Relaxed surfaces of AlScY2O (P4/mmm)

Miller indices refer to the conventional cell with roughly a = 4.8 Å, c = 4.5 Å. A slab's termination, or an adsorbate's site, needn't be the most stable one. Unless it was free, the lattice is the bulk crystal's, which may come from another functional.

A (100) slab (3 Al, 3 O, 3 Sc and 6 Y atoms), relaxed in r2SCAN with the first 5 atoms held:
15
Lattice="4.3504 0 0 0 4.7535 0 0 0 27.1838" pbc="T T F"
Y 2.175 0 12.404
Sc 0 2.377 12.404
O 2.175 2.377 12.404
Al 0 0 14.78
Y 2.175 2.377 14.78
Y 2.175 0 7.639
Sc 0 2.377 7.643
O 2.175 2.377 7.594
Al 0 0 9.959
Y 2.175 2.377 10.03
Y 2.175 0 17.115
O 2.175 2.377 17.229
Sc 0 2.377 17.267
Al 0 0 19.267
Y 2.175 2.377 19.624

A (001) slab (4 Al, 4 O, 4 Sc and 8 Y atoms), relaxed in r2SCAN with the first 10 atoms held:
20
Lattice="4.7535 0 0 0 4.7535 0 0 0 30.5264" pbc="T T F"
Al 0 0 12
Sc 2.377 2.377 12
Y 2.377 0 14.176
Y 0 2.377 14.176
O 2.377 2.377 14.176
Al 0 0 16.351
Sc 2.377 2.377 16.351
Y 2.377 0 18.526
Y 0 2.377 18.526
O 2.377 2.377 18.526
Sc 2.377 2.377 7.643
Al 0 0 7.822
Y 2.377 0 9.779
Y 0 2.377 9.779
O 2.377 2.377 9.83
Sc 2.377 2.377 20.684
Al 0 0 20.76
Y 2.377 0 22.883
Y 0 2.377 22.883
O 2.377 2.377 22.877

A (111) slab (6 Al, 6 O, 6 Sc and 12 Y atoms), relaxed in r2SCAN with the first 10 atoms held:
30
Lattice="6.4438 0 0 2.9371 5.7354 0 0 0 29.9291" pbc="T T F"
Al 0.57 0.348 12.97
Y 3.791 0.348 12.97
Y 2.038 3.216 12.97
Sc 5.26 3.216 12.97
O 3.791 2.318 14.3
Sc 2.323 1.42 15.629
Y 5.545 1.42 15.629
Y 3.791 4.288 15.629
Al 7.013 4.288 15.629
O 0.854 0.522 16.959
Y 5.036 1.08 7.479
Y 3.257 3.99 7.479
Sc 1.761 1.077 7.684
Al 6.541 3.999 7.787
O 0.263 0.161 8.997
Al 3.477 2.126 10.205
Sc 8.15 4.983 10.233
Y 6.698 2.122 10.327
Y 4.942 4.994 10.327
O 6.724 4.111 11.639
Al 4.073 2.49 18.301
Y 7.3 2.502 18.3
Y 5.554 5.357 18.3
Sc 8.79 5.374 18.349
O 7.309 4.469 19.65
Al 1.035 0.633 20.769
Sc 5.821 3.559 21.048
Y 4.357 0.693 21.112
Y 2.603 3.562 21.112
O 4.342 2.655 21.969

A (110) slab (5 Al, 5 O, 5 Sc and 10 Y atoms), relaxed in r2SCAN:
25
Lattice="4.3504 0 0 0 6.7225 0 0 0 32.1062" pbc="T T F"
Y 2.175 1.985 7.834
Sc 0 6.659 9.125
O 2.175 0.145 9.233
Al 0 3.253 9.55
Y 2.175 4.975 10.86
Y 2.175 1.59 11.101
Sc 0 3.38 12.688
O 2.175 3.352 12.676
Al 0 6.647 12.68
Y 2.175 5.037 14.343
Y 2.175 1.671 14.386
Al 0 3.347 16.053
Sc 0 6.691 16.053
O 2.175 6.69 16.053
Y 2.175 1.671 17.72
Y 2.175 5.037 17.763
Sc 0 3.38 19.418
O 2.175 3.352 19.43
Al 0 6.647 19.427
Y 2.175 1.59 21.005
Y 2.175 4.975 21.246
Al 0 3.253 22.556
O 2.175 0.145 22.873
Sc 0 6.659 22.981
Y 2.175 1.985 24.272
